Relaxed point defects in Mg2Cd3TeS4 (I-4m2)

Each is one defect in a periodic cell, named by the atoms that it adds and removes. Nearby atoms may have rearranged, and its site needn't be the most stable one. Unless it was free, the lattice is the bulk crystal's, which may come from another functional.

As in place of one Te atom (AsCd27Mg18S36Te8, charge +3), relaxed in r2SCAN+rVV10:
90
Lattice="12.6327 0 0 0 12.6327 0 6.3163 6.3163 14.4531" pbc="T T T"
Cd 12.635 4.166 0.047
Cd 4.184 4.173 0.064
S 8.44 2.079 1.429
S 8.502 6.304 1.403
S 12.631 6.342 1.39
S 4.268 6.374 1.362
S 8.376 10.504 1.403
S 4.193 10.552 1.405
S 12.572 10.553 1.429
S 4.179 2.053 1.505
S 12.672 2.051 1.49
Mg 2.073 10.105 2.371
Mg 6.386 6.369 2.6
Mg 2.138 6.453 2.551
Mg 6.337 2.126 2.655
Mg 10.537 2.111 2.667
Mg 10.572 6.275 2.712
Mg 6.297 10.513 2.676
Mg 10.447 10.452 2.666
Mg 2.104 2.257 2.757
S 2.27 4.419 3.808
S 6.488 4.259 3.863
S 6.321 8.43 3.938
S 6.3 12.646 3.919
S 10.4 12.609 3.913
S 10.674 4.149 4.026
S 2.072 8.417 4.033
S 10.532 8.39 3.979
S 14.563 13.389 4.841
Cd 4.396 4.612 5.161
Cd 12.883 4.262 5.298
Cd 12.348 12.264 5.333
Cd 8.539 4.278 5.392
Cd 8.415 8.407 5.39
Cd 4.253 8.564 5.378
Cd 8.35 12.58 5.428
Cd 12.579 8.33 5.482
Cd 4.504 12.773 5.622
As 14.224 14.831 6.628
Te 4.199 15.137 7.107
Te 8.377 6.32 7.217
Te 4.176 6.473 7.194
Te 8.362 10.502 7.218
Te 4.151 10.637 7.246
Te 8.245 14.755 7.198
Te 12.553 6.159 7.254
Te 12.573 10.482 7.325
Cd 14.709 6.249 8.991
Cd 6.267 6.337 9.011
Cd 6.271 10.466 9.047
Cd 10.429 6.316 9.051
Cd 14.734 10.394 9.079
Cd 10.395 10.455 9.072
Cd 14.566 14.432 9.249
Cd 6.257 14.722 9.241
Cd 10.051 14.699 9.28
S 14.686 16.707 10.358
S 14.716 8.311 10.485
S 6.293 8.399 10.496
S 10.503 8.384 10.508
S 6.281 12.576 10.511
S 10.482 12.581 10.501
S 10.482 16.826 10.483
S 6.266 16.883 10.493
S 14.708 12.421 10.618
Mg 12.623 16.809 11.72
Mg 16.766 16.826 11.718
Mg 8.392 8.415 11.764
Mg 12.615 8.374 11.764
Mg 16.822 8.374 11.758
Mg 12.563 12.541 11.839
Mg 16.85 12.544 11.847
Mg 8.377 12.583 11.833
Mg 8.371 16.874 11.785
S 16.798 14.721 12.949
S 8.391 6.324 13.026
S 12.615 6.261 12.994
S 16.797 6.269 12.999
S 8.387 14.748 13.007
S 12.654 14.707 12.953
S 12.593 10.445 13.066
S 16.854 10.442 13.061
S 8.413 10.489 13.062
Cd 18.902 6.339 14.406
Cd 10.511 6.353 14.408
Cd 14.733 14.716 14.434
Cd 18.861 14.745 14.391
Cd 10.563 14.767 14.353
Cd 14.708 18.936 14.442
Cd 14.727 10.5 14.451

As in place of one Te atom (AsCd27Mg18S36Te8, charge +2, atomic moments summing to 0.6 μB), relaxed in r2SCAN+rVV10:
90
Lattice="12.6327 0 0 0 12.6327 0 6.3163 6.3163 14.4531" pbc="T T T"
Cd 4.196 4.201 0.038
Cd 8.446 4.211 0.022
Cd 4.236 8.425 0.001
Cd 8.419 8.423 0.05
Cd 4.196 12.646 0.037
Cd 8.446 12.635 0.023
S 12.598 2.104 1.382
S 4.225 6.325 1.439
S 12.611 6.335 1.388
S 4.223 10.523 1.44
S 12.612 10.509 1.388
S 4.211 2.106 1.469
S 8.413 2.106 1.454
S 8.407 6.306 1.469
S 8.409 10.539 1.469
Mg 2.065 2.106 2.607
Mg 2.085 6.375 2.621
Mg 2.084 10.473 2.624
Mg 6.316 2.108 2.705
Mg 10.521 2.104 2.669
Mg 6.306 6.302 2.736
Mg 10.532 6.32 2.684
Mg 6.306 10.546 2.734
Mg 10.534 10.523 2.686
S 2.038 4.241 3.825
S 2.036 12.607 3.828
S 6.282 4.176 4.047
S 10.513 4.199 3.962
S 2.118 8.424 3.978
S 6.301 8.424 3.989
S 10.534 8.421 3.966
S 10.513 12.644 3.964
S 6.281 12.673 4.045
Cd 12.632 4.167 5.327
Cd 4.082 4.269 5.293
Cd 4.082 12.604 5.294
Cd 12.632 12.689 5.332
Cd 8.424 4.244 5.429
Cd 4.214 8.437 5.448
Cd 8.422 8.425 5.392
Cd 12.638 8.426 5.383
Cd 8.422 12.607 5.429
As 13.138 14.743 7.046
Te 3.15 14.752 7.085
Te 4.229 6.255 7.226
Te 8.448 6.331 7.23
Te 12.634 6.25 7.191
Te 8.437 10.515 7.232
Te 4.222 10.613 7.229
Te 12.621 10.597 7.193
Te 8.75 14.742 7.244
Cd 6.355 6.335 9.029
Cd 10.544 6.319 9.046
Cd 14.735 6.344 9.016
Cd 6.346 10.492 9.03
Cd 10.533 10.515 9.05
Cd 14.725 10.488 9.01
Cd 10.965 14.733 9.041
Cd 6.846 14.73 9.25
Cd 14.424 14.73 9.595
S 6.311 8.415 10.486
S 10.549 8.417 10.477
S 14.728 8.419 10.473
S 6.347 12.619 10.474
S 10.608 12.646 10.459
S 6.345 16.846 10.471
S 10.608 16.823 10.457
S 14.702 12.508 10.591
S 14.704 16.956 10.589
Mg 8.435 8.417 11.744
Mg 12.636 8.419 11.777
Mg 16.835 8.419 11.754
Mg 8.484 12.614 11.759
Mg 16.866 12.628 11.779
Mg 16.866 16.839 11.778
Mg 8.484 16.855 11.755
Mg 12.61 12.562 11.88
Mg 12.61 16.909 11.877
S 8.446 6.315 13.002
S 16.844 6.314 13.003
S 8.446 10.52 13.003
S 16.846 10.522 13.005
S 8.451 14.736 12.983
S 12.658 14.736 13.012
S 16.812 14.734 13
S 12.628 6.363 13.088
S 12.627 10.475 13.089
Cd 6.324 6.305 14.421
Cd 6.325 10.536 14.424
Cd 6.314 14.738 14.39

As in place of one Te atom (AsCd54Mg36S72Te17, charge -1), relaxed in r2SCAN+rVV10:
180
Lattice="12.6327 12.6327 0 10.5272 2.1054 14.4531 16.8436 -8.4218 0" pbc="T T T"
Cd 12.634 -4.218 0.008
Cd 16.844 -4.212 0.014
Cd 21.048 -4.211 0.012
Cd 4.204 0 0.012
Cd 8.42 -0.005 0.001
Cd 12.641 -0.003 0.001
Cd 25.264 0.01 0
Cd 8.42 4.212 0.001
Cd 25.27 4.213 0.011
Cd 29.476 4.216 0.015
Cd 12.641 8.422 -0.001
S 16.845 -6.315 1.444
S 8.422 -2.113 1.434
S 12.642 -2.106 1.441
S 16.845 -2.096 1.433
S 21.048 -2.1 1.441
S 4.203 2.105 1.446
S 8.421 2.103 1.436
S 12.631 2.106 1.437
S 16.846 2.108 1.436
S 21.059 2.106 1.437
S 25.277 2.106 1.448
S 8.421 6.32 1.435
S 12.633 6.316 1.439
S 16.845 6.314 1.436
S 21.057 6.314 1.438
S 12.635 10.522 1.436
S 16.836 10.521 1.44
S 25.276 6.316 1.45
Mg 18.941 -6.314 2.739
Mg 10.531 -2.108 2.7
Mg 14.751 -2.12 2.721
Mg 18.94 -2.119 2.721
Mg 23.156 -2.103 2.701
Mg 6.312 2.106 2.705
Mg 10.527 2.104 2.702
Mg 14.74 2.106 2.698
Mg 18.952 2.107 2.699
Mg 23.164 2.108 2.703
Mg 27.384 2.124 2.725
Mg 10.527 6.32 2.702
Mg 14.741 6.32 2.7
Mg 18.951 6.318 2.7
Mg 23.164 6.316 2.704
Mg 27.382 6.319 2.74
Mg 14.73 10.545 2.723
Mg 18.946 10.526 2.699
S 14.77 -4.206 3.992
S 18.918 -4.206 3.99
S 23.158 -4.207 3.966
S 6.312 -0.003 3.964
S 10.526 -0.001 3.968
S 14.738 0.005 3.965
S 18.949 0.005 3.966
S 23.16 0.001 3.969
S 27.371 -0.001 3.967
S 10.526 4.212 3.967
S 14.738 4.213 3.966
S 18.951 4.213 3.969
S 23.162 4.211 3.97
S 27.4 4.213 3.992
S 31.55 4.211 3.991
S 14.738 8.421 3.966
S 18.948 8.422 3.97
S 23.162 8.424 3.969
Cd 21.029 -4.229 5.408
Cd 8.412 0.001 5.416
Cd 12.635 -0.018 5.423
Cd 16.844 -0.014 5.423
Cd 21.052 -0.014 5.425
Cd 25.268 0.017 5.424
Cd 8.415 4.214 5.419
Cd 12.632 4.212 5.419
Cd 16.844 4.217 5.419
Cd 21.06 4.211 5.421
Cd 25.288 4.238 5.412
Cd 12.633 8.448 5.426
Cd 16.84 8.441 5.425
Cd 21.06 8.421 5.418
Cd 25.29 8.398 5.41
Cd 16.817 12.661 5.41
Cd 16.844 -4.385 5.572
Cd 29.473 4.397 5.57
Te 21.054 -6.31 7.234
Te 12.648 -2.123 7.228
Te 16.84 -2.113 7.219
Te 21.032 -2.123 7.229
Te 25.262 -2.101 7.226
Te 8.426 2.107 7.229
Te 12.64 2.101 7.224
Te 16.846 2.108 7.224
Te 21.057 2.102 7.229
Te 25.281 2.123 7.227
Te 29.474 2.127 7.221
Te 12.63 6.32 7.224
Te 16.84 6.322 7.228
Te 21.058 6.317 7.232
Te 25.292 6.319 7.235
As 29.482 6.32 7.225
Te 16.825 10.548 7.227
Te 21.053 10.528 7.229
Cd 27.563 6.309 8.884
Cd 31.412 6.314 8.874
Cd 23.15 -6.316 9.035
Cd 14.761 -2.135 9.045
Cd 18.919 -2.133 9.046
Cd 23.144 -2.108 9.028
Cd 27.369 -2.1 9.035
Cd 10.535 2.103 9.037
Cd 14.744 2.096 9.039
Cd 18.95 2.096 9.037
Cd 23.174 2.107 9.032
Cd 27.393 2.126 9.043
Cd 31.555 2.128 9.044
Cd 14.733 6.321 9.038
Cd 18.95 6.316 9.034
Cd 23.188 6.315 9.028
Cd 18.933 10.53 9.027
Cd 23.172 10.521 9.029
S 23.167 -4.209 10.489
S 14.737 -0.005 10.488
S 18.951 -0.004 10.49
S 23.161 -0.001 10.487
S 27.37 0.001 10.487
S 10.531 4.212 10.487
S 14.739 4.209 10.486
S 18.949 4.209 10.489
S 23.16 4.211 10.49
S 27.375 4.239 10.463
S 31.587 4.242 10.46
S 14.741 8.424 10.487
S 18.948 8.423 10.486
S 23.159 8.421 10.489
S 27.374 8.387 10.463
S 31.586 8.388 10.462
S 18.955 12.631 10.489
S 23.162 12.629 10.488
Mg 21.042 -4.223 11.732
Mg 25.286 4.221 11.73
Mg 29.483 4.219 11.714
Mg 33.673 4.222 11.732
Mg 25.286 8.408 11.729
Mg 29.481 8.409 11.716
Mg 25.268 -4.209 11.758
Mg 12.636 -0.005 11.755
Mg 16.844 -0.006 11.753
Mg 21.055 -0.007 11.753
Mg 25.268 0.002 11.754
Mg 29.477 0.003 11.752
Mg 12.635 4.21 11.758
Mg 16.843 4.209 11.757
Mg 21.058 4.208 11.754
Mg 16.842 8.426 11.755
Mg 21.056 8.422 11.75
Mg 21.057 12.631 11.755
S 21.059 -2.116 13.014
S 25.267 -2.103 13.021
S 29.475 -2.104 13.018
S 12.63 2.103 13.019
S 16.838 2.102 13.021
S 21.056 2.102 13.02
S 25.267 2.114 13.009
S 29.479 2.115 13.005
S 33.688 2.114 13.012
S 16.839 6.317 13.021
S 21.053 6.316 13.017
S 25.265 6.315 13.018
S 29.481 6.314 13.012
S 33.697 6.315 13.022
S 37.902 6.315 13.019
S 21.057 10.524 13.019
S 25.268 10.515 13.008
S 29.476 10.516 13.008
Cd 27.376 2.109 14.444
Cd 31.577 2.108 14.447
Cd 27.38 6.316 14.441
Cd 31.583 6.316 14.444
Cd 27.373 10.524 14.447
Cd 31.58 10.519 14.443
Cd 23.164 6.318 14.451

As in place of one Te atom (AsCd54Mg36S72Te17, atomic moments summing to 0.6 μB), relaxed in r2SCAN+rVV10:
180
Lattice="12.6327 12.6327 0 10.5272 2.1054 14.4531 16.8436 -8.4218 0" pbc="T T T"
Cd 8.427 -4.202 0.02
Cd 16.842 0.003 0.009
Cd 21.069 -0.009 0.019
Cd 12.638 4.212 0
Cd 16.847 4.215 0.014
Cd 21.058 4.21 0.017
Cd 8.429 8.418 0.001
Cd 16.834 8.429 0.01
S 16.841 -6.319 1.418
S 12.634 -2.102 1.43
S 16.835 -2.109 1.426
S 21.051 -2.118 1.447
S 4.206 2.105 1.433
S 8.425 2.106 1.441
S 12.635 2.107 1.438
S 16.85 2.109 1.45
S 25.28 2.103 1.437
S 8.42 6.311 1.44
S 12.631 6.316 1.439
S 16.845 6.322 1.448
S 25.272 6.315 1.432
S 12.639 10.519 1.417
S 16.844 10.535 1.442
S 8.429 -2.094 1.45
S 21.069 2.103 1.451
S 21.062 6.319 1.45
Mg 18.939 -6.316 2.696
Mg 10.538 -2.101 2.708
Mg 14.738 -2.108 2.701
Mg 18.934 -2.116 2.701
Mg 23.157 -2.112 2.708
Mg 6.311 2.106 2.695
Mg 10.531 2.108 2.704
Mg 14.739 2.108 2.707
Mg 18.96 2.105 2.71
Mg 23.179 2.108 2.71
Mg 27.39 2.112 2.702
Mg 10.525 6.316 2.705
Mg 14.736 6.317 2.707
Mg 18.953 6.317 2.709
Mg 23.174 6.316 2.703
Mg 27.38 6.315 2.7
Mg 14.733 10.529 2.699
Mg 18.95 10.53 2.706
S 14.753 -4.209 3.963
S 18.904 -4.215 3.969
S 23.14 -4.218 3.978
S 6.305 0.006 3.973
S 10.527 0.006 3.978
S 14.732 0.001 3.972
S 18.95 -0.005 3.969
S 23.165 -0.002 3.974
S 27.374 0.003 3.968
S 10.519 4.211 3.978
S 14.737 4.212 3.978
S 18.963 4.212 3.98
S 23.188 4.215 3.98
S 27.417 4.212 3.969
S 31.563 4.208 3.959
S 14.743 8.423 3.971
S 18.957 8.423 3.976
S 23.175 8.421 3.974
Cd 21.009 -4.216 5.397
Cd 8.418 0.003 5.415
Cd 12.638 0.001 5.431
Cd 16.846 -0.028 5.415
Cd 21.056 -0.014 5.422
Cd 25.271 0.008 5.425
Cd 8.407 4.214 5.421
Cd 12.629 4.223 5.426
Cd 16.849 4.196 5.423
Cd 21.075 4.202 5.423
Cd 25.315 4.211 5.404
Cd 12.633 8.446 5.418
Cd 16.843 8.419 5.425
Cd 21.062 8.42 5.419
Cd 25.287 8.418 5.408
Cd 16.82 12.633 5.403
Cd 16.817 -4.318 5.496
Cd 29.503 4.316 5.499
As 29.481 6.316 7.133
Te 20.817 -6.319 7.228
Te 12.647 -2.113 7.231
Te 16.86 -2.129 7.221
Te 21.074 -2.121 7.228
Te 25.301 -2.102 7.231
Te 8.265 2.103 7.231
Te 12.537 2.114 7.235
Te 16.786 2.086 7.227
Te 21.018 2.096 7.231
Te 25.248 2.113 7.232
Te 29.469 2.124 7.221
Te 12.689 6.334 7.231
Te 16.934 6.309 7.231
Te 21.209 6.315 7.236
Te 25.507 6.316 7.23
Te 16.839 10.529 7.226
Te 21.06 10.528 7.226
Cd 22.965 -6.318 9.027
Cd 14.768 -2.093 9.035
Cd 18.956 -2.116 9.037
Cd 23.183 -2.106 9.032
Cd 27.414 -2.094 9.032
Cd 10.403 2.111 9.022
Cd 14.666 2.111 9.026
Cd 18.903 2.1 9.032
Cd 23.135 2.108 9.032
Cd 27.37 2.124 9.035
Cd 31.564 2.098 9.033
Cd 14.81 6.317 9.029
Cd 19.066 6.313 9.019
Cd 23.354 6.319 9.023
Cd 27.673 6.343 9.036
Cd 31.289 6.294 9.04
Cd 18.947 10.524 9.031
Cd 23.171 10.532 9.033
S 23.13 -4.218 10.477
S 14.729 0.01 10.486
S 18.945 -0.004 10.484
S 23.16 0.002 10.481
S 27.38 0.011 10.482
S 10.513 4.213 10.474
S 14.741 4.213 10.48
S 18.967 4.212 10.475
S 23.192 4.22 10.477
S 27.406 4.234 10.48
S 31.556 4.204 10.489
S 14.757 8.418 10.486
S 18.974 8.415 10.476
S 23.196 8.419 10.476
S 27.409 8.431 10.489
S 31.556 8.405 10.481
S 18.917 12.633 10.476
S 23.14 12.639 10.478
Mg 25.247 -4.213 11.738
Mg 12.618 0.004 11.745
Mg 21.053 -0.001 11.749
Mg 25.271 0.007 11.745
Mg 29.487 0 11.749
Mg 12.627 4.21 11.739
Mg 16.854 4.214 11.74
Mg 21.076 4.215 11.739
Mg 25.295 4.225 11.746
Mg 16.865 8.417 11.748
Mg 21.081 8.415 11.739
Mg 25.295 8.421 11.748
Mg 21.032 12.632 11.741
Mg 21.031 -4.219 11.753
Mg 16.839 0.008 11.752
Mg 29.479 4.193 11.792
Mg 33.665 4.208 11.757
Mg 29.485 8.446 11.794
S 21.043 -2.109 13.013
S 25.253 -2.105 13
S 29.473 -2.108 13.007
S 12.632 2.108 13.007
S 16.851 2.113 13.014
S 21.063 2.11 13.007
S 25.275 2.117 13.007
S 29.485 2.09 13.041
S 33.692 2.1 13.017
S 16.851 6.314 13.014
S 21.064 6.316 13.011
S 25.275 6.323 13.022
S 29.481 6.319 13.031
S 33.682 6.312 13.022
S 37.89 6.314 13.003
S 21.054 10.522 13.001
S 25.268 10.528 13.008
S 29.477 10.549 13.042
Cd 23.155 -2.106 14.447
Cd 27.362 -2.107 14.439
Cd 10.523 2.103 14.44
Cd 14.739 2.108 14.446
Cd 18.959 2.11 14.45
Cd 23.168 2.11 14.445
Cd 14.737 6.313 14.444
Cd 18.957 6.314 14.45
Cd 23.159 10.519 14.441
Cd 35.793 6.314 14.451

N in place of one S atom (Cd27Mg18NS35Te9, charge +1), loosely relaxed in r2SCAN+rVV10:
90
Lattice="12.6327 0 0 0 12.6327 0 6.3163 6.3163 14.4531" pbc="T T T"
Cd 4.217 0.049 0.012
Cd 4.304 4.264 0.019
Cd 4.199 8.496 0.009
Cd 8.457 12.65 0.043
Cd 8.45 4.141 0.075
Cd 12.654 12.748 0.29
S 12.468 10.408 1.347
S 4.268 2.163 1.45
S 8.45 6.299 1.414
S 12.646 6.324 1.431
S 4.237 6.372 1.43
S 8.348 10.494 1.409
S 8.65 2.075 1.522
S 4.118 10.588 1.477
N 12.936 1.34 2.166
Mg 2.066 2.4 2.486
Mg 1.908 10.594 2.563
Mg 10.964 1.846 2.72
Mg 6.442 2.135 2.657
Mg 10.527 6.223 2.702
Mg 6.354 6.334 2.682
Mg 2.137 6.437 2.682
Mg 10.431 10.396 2.693
Mg 6.259 10.508 2.68
S 13.853 12.953 3.33
S 10.663 4.062 3.871
S 6.407 4.22 3.939
S 2.13 4.337 3.937
S 2.069 8.547 3.937
S 6.313 12.649 3.92
S 10.495 8.312 3.981
S 6.314 8.427 3.962
S 10.37 12.474 3.985
Cd 8.564 4.119 5.344
Cd 4.284 4.298 5.323
Cd 4.189 8.459 5.348
Cd 12.677 4.243 5.421
Cd 8.402 8.365 5.443
Cd 12.606 8.401 5.399
Cd 8.371 12.597 5.469
Cd 12.422 12.634 5.46
Cd 4.831 12.729 5.881
Te 8.458 6.216 7.191
Te 12.646 6.328 7.241
Te 4.215 6.37 7.182
Te 12.645 10.511 7.204
Te 8.385 14.718 7.25
Te 12.62 14.765 7.223
Te 4.174 10.502 7.25
Te 8.381 10.474 7.252
Te 4.165 14.924 7.282
Cd 6.336 6.287 8.981
Cd 10.53 6.315 9.04
Cd 14.763 6.308 9.025
Cd 10.533 10.504 9.019
Cd 6.3 10.477 9.074
Cd 14.69 10.518 9.071
Cd 6.299 14.789 9.101
Cd 10.519 14.786 9.051
Cd 14.669 14.771 9.089
S 10.57 12.63 10.442
S 6.339 8.373 10.486
S 10.542 8.415 10.5
S 14.764 8.407 10.494
S 6.319 12.619 10.494
S 14.694 12.638 10.463
S 6.322 16.886 10.53
S 10.515 16.873 10.531
S 14.762 16.881 10.528
Mg 16.796 12.634 11.678
Mg 8.484 12.65 11.682
Mg 8.434 8.371 11.758
Mg 12.654 8.408 11.764
Mg 16.876 8.364 11.752
Mg 12.624 12.637 11.781
Mg 8.413 16.899 11.82
Mg 12.639 16.878 11.778
Mg 16.868 16.905 11.827
S 16.802 14.713 12.947
S 8.506 10.522 12.991
S 12.697 10.519 13.026
S 16.821 10.514 12.969
S 8.43 14.726 12.989
S 12.608 14.754 13.013
S 12.657 6.336 13.065
S 8.371 6.353 13.135
S 16.935 6.361 13.142
Cd 6.339 10.988 14.058
Cd 6.281 14.706 14.34
Cd 14.726 14.72 14.426

N in place of one S atom (Cd27Mg18NS35Te9, atomic moments summing to 0.4 μB), loosely relaxed in r2SCAN+rVV10:
90
Lattice="12.6327 0 0 0 12.6327 0 6.3163 6.3163 14.4531" pbc="T T T"
Cd 8.455 0.029 0.041
Cd 4.205 0.065 0.02
Cd 8.496 4.145 0.032
Cd 4.191 8.489 0.009
Cd 12.659 4.012 0.111
Cd 12.65 0.187 0.267
S 12.48 10.432 1.301
S 4.254 2.181 1.444
S 8.455 6.298 1.415
S 12.648 6.288 1.38
S 4.231 6.366 1.426
S 8.356 10.502 1.41
S 8.627 2.088 1.518
S 4.125 10.59 1.472
N 12.956 1.291 2.201
Mg 1.977 2.48 2.349
Mg 6.423 2.147 2.645
Mg 1.901 10.611 2.554
Mg 10.998 1.897 2.654
Mg 10.569 6.246 2.669
Mg 6.352 6.335 2.666
Mg 2.096 6.443 2.651
Mg 10.464 10.434 2.671
Mg 6.263 10.514 2.677
S 13.935 12.94 3.363
S 10.657 4.087 3.872
S 6.406 4.227 3.94
S 2.135 4.346 3.924
S 2.064 8.555 3.927
S 6.325 12.655 3.92
S 10.504 8.342 3.966
S 6.314 8.429 3.961
S 10.398 12.515 3.964
Cd 8.57 4.125 5.337
Cd 4.273 4.3 5.307
Cd 4.18 8.459 5.34
Cd 12.69 4.211 5.4
Cd 8.417 8.37 5.431
Cd 12.61 8.41 5.398
Cd 12.47 12.615 5.429
Cd 8.406 12.596 5.45
Cd 4.813 12.733 5.858
Te 8.45 6.225 7.189
Te 12.642 6.311 7.218
Te 4.212 6.372 7.18
Te 4.166 10.509 7.247
Te 8.382 10.479 7.246
Te 12.627 10.517 7.219
Te 8.387 14.718 7.238
Te 12.618 14.74 7.227
Te 4.157 14.923 7.269
Cd 6.329 6.318 8.993
Cd 10.53 6.326 9.027
Cd 14.751 6.323 9.017
Cd 10.518 10.527 9.038
Cd 6.296 10.489 9.078
Cd 14.682 10.539 9.079
Cd 6.294 14.798 9.085
Cd 10.512 14.769 9.053
Cd 14.671 14.753 9.097
S 6.334 8.388 10.494
S 10.54 8.419 10.491
S 14.76 8.416 10.488
S 6.314 12.64 10.462
S 10.538 12.637 10.479
S 14.729 12.638 10.499
S 6.319 16.896 10.516
S 10.516 16.875 10.514
S 14.754 16.884 10.514
Mg 8.426 12.634 11.744
Mg 16.85 12.609 11.749
Mg 8.436 8.419 11.784
Mg 12.649 8.421 11.763
Mg 16.866 8.411 11.783
Mg 12.626 12.641 11.778
Mg 8.411 16.905 11.811
Mg 12.635 16.882 11.775
Mg 16.864 16.907 11.819
S 16.801 14.731 12.949
S 8.44 10.536 13.019
S 12.699 10.528 13.025
S 16.899 10.519 13.02
S 8.428 14.748 12.988
S 12.61 14.761 13.014
S 12.649 6.341 13.061
S 8.378 6.361 13.11
S 16.919 6.364 13.118
Cd 10.575 10.582 14.415
Cd 6.28 14.662 14.359
Cd 14.733 14.718 14.43

N in place of one S atom (Cd54Mg36NS71Te18, charge -1), relaxed in r2SCAN+rVV10:
180
Lattice="12.6327 12.6327 0 10.5272 2.1054 14.4531 16.8436 -8.4218 0" pbc="T T T"
Cd 16.844 -8.421 0.006
Cd 12.62 -4.211 0.008
Cd 16.843 -4.194 0.009
Cd 21.052 -4.199 0.014
Cd 4.216 -0.01 0.013
Cd 8.42 -0.013 0.014
Cd 12.637 0.008 0.008
Cd 16.866 0.047 0.043
Cd 21.033 0.045 0.047
Cd 25.257 0.002 0.008
Cd 8.421 4.209 0.008
Cd 12.639 4.21 0.005
Cd 16.84 4.212 0.021
Cd 21.055 4.211 0.023
Cd 25.255 4.211 0.008
Cd 12.641 8.415 0.005
Cd 16.866 8.376 0.042
Cd 21.031 8.378 0.046
S 16.841 -6.31 1.441
S 8.419 -2.119 1.448
S 12.634 -2.103 1.442
S 16.85 -2.09 1.446
S 21.052 -2.093 1.448
S 4.212 2.106 1.443
S 8.427 2.101 1.447
S 25.26 2.107 1.446
S 8.425 6.315 1.447
S 12.643 6.313 1.447
S 25.259 6.316 1.445
S 12.632 10.527 1.441
S 16.849 10.514 1.444
S 12.644 2.11 1.45
S 16.873 2.135 1.479
S 21.031 2.133 1.48
S 16.873 6.289 1.479
S 21.03 6.289 1.479
Mg 18.949 -6.297 2.708
Mg 10.526 -2.115 2.709
Mg 14.743 -2.092 2.708
Mg 23.158 -2.097 2.71
Mg 18.95 -2.026 2.728
Mg 6.319 2.089 2.709
Mg 10.537 2.108 2.709
Mg 14.76 2.135 2.719
Mg 23.145 2.132 2.719
Mg 27.367 2.109 2.708
Mg 10.536 6.313 2.709
Mg 14.759 6.292 2.718
Mg 23.144 6.291 2.718
Mg 27.365 6.317 2.707
Mg 14.744 10.521 2.708
Mg 18.951 10.452 2.726
Mg 18.95 2.432 2.856
Mg 18.951 5.994 2.856
N 18.951 4.213 3.814
S 18.95 0.117 3.937
S 18.95 8.311 3.936
S 14.737 -4.206 3.968
S 18.949 -4.175 3.96
S 23.165 -4.216 3.969
S 6.317 -0.033 3.961
S 10.53 -0.002 3.971
S 14.748 0.009 3.972
S 23.154 0.006 3.972
S 27.372 0.001 3.973
S 10.554 4.211 3.985
S 14.812 4.214 4.005
S 23.093 4.213 4.003
S 27.346 4.213 3.982
S 31.578 4.219 3.966
S 14.747 8.42 3.97
S 23.153 8.417 3.972
Cd 17.222 4.215 5.125
Cd 20.686 4.212 5.12
Cd 16.845 -4.188 5.417
Cd 21.052 -4.192 5.418
Cd 8.421 -0.023 5.418
Cd 12.647 0.005 5.414
Cd 25.255 0.006 5.415
Cd 16.877 0.067 5.422
Cd 21.023 0.064 5.421
Cd 8.434 4.207 5.418
Cd 12.701 4.21 5.41
Cd 25.203 4.211 5.413
Cd 29.466 4.215 5.416
Cd 12.646 8.415 5.413
Cd 16.877 8.361 5.419
Cd 21.024 8.361 5.421
Cd 25.254 8.416 5.415
Cd 16.846 12.615 5.417
Te 21.055 -6.316 7.215
Te 12.635 -2.105 7.226
Te 16.847 -2.069 7.212
Te 21.049 -2.072 7.213
Te 25.266 -2.106 7.228
Te 8.424 2.09 7.225
Te 12.64 2.107 7.231
Te 25.258 2.106 7.232
Te 29.476 2.105 7.225
Te 16.851 2.224 7.153
Te 21.047 2.223 7.152
Te 16.849 6.203 7.152
Te 21.041 6.2 7.153
Te 12.639 6.314 7.23
Te 25.257 6.314 7.232
Te 29.474 6.33 7.222
Te 16.851 10.495 7.212
Te 21.055 10.492 7.216
Cd 23.158 -6.317 9.037
Cd 14.747 -2.098 9.032
Cd 18.947 -2.097 9.031
Cd 23.152 -2.096 9.033
Cd 27.377 -2.103 9.04
Cd 10.535 2.101 9.04
Cd 14.782 2.118 9.002
Cd 18.95 2.098 8.97
Cd 23.114 2.116 9.005
Cd 27.367 2.106 9.038
Cd 31.591 2.101 9.03
Cd 14.78 6.305 9.004
Cd 18.945 6.325 8.973
Cd 23.112 6.302 9.003
Cd 27.366 6.321 9.037
Cd 31.583 6.319 9.033
Cd 18.952 10.52 9.032
Cd 23.157 10.522 9.034
S 23.156 -4.207 10.487
S 14.749 0.015 10.475
S 18.949 0.013 10.474
S 23.151 0.014 10.483
S 27.372 0.002 10.495
S 10.525 4.209 10.493
S 14.744 4.211 10.486
S 18.95 4.212 10.459
S 23.154 4.209 10.486
S 27.373 4.213 10.488
S 31.583 4.21 10.481
S 14.745 8.411 10.474
S 18.944 8.413 10.479
S 23.152 8.409 10.476
S 27.373 8.429 10.486
S 31.581 8.426 10.481
S 18.948 12.63 10.488
S 23.164 12.626 10.495
Mg 16.858 4.212 11.742
Mg 21.042 4.209 11.743
Mg 21.048 8.413 11.749
Mg 25.261 8.42 11.75
Mg 21.049 -4.206 11.76
Mg 25.262 -4.206 11.759
Mg 12.648 -0.005 11.756
Mg 16.851 0.003 11.753
Mg 21.045 0.001 11.758
Mg 25.26 0.016 11.759
Mg 29.485 0.002 11.756
Mg 12.641 4.21 11.752
Mg 25.261 4.211 11.753
Mg 29.478 4.216 11.761
Mg 33.684 4.207 11.761
Mg 16.843 8.423 11.757
Mg 29.477 8.422 11.761
Mg 21.054 12.628 11.759
S 21.034 -2.105 13.033
S 25.258 -2.098 13.022
S 29.476 -2.107 13.021
S 12.636 2.103 13.023
S 16.845 2.11 13.021
S 21.054 2.108 13.026
S 25.281 2.115 13.037
S 29.48 2.108 13.02
S 33.669 2.106 13.035
S 16.841 6.315 13.024
S 21.053 6.312 13.024
S 25.265 6.317 13.014
S 29.476 6.318 13.019
S 33.684 6.317 13.014
S 37.894 6.316 13.022
S 21.053 10.52 13.023
S 25.283 10.522 13.029
S 29.477 10.529 13.019
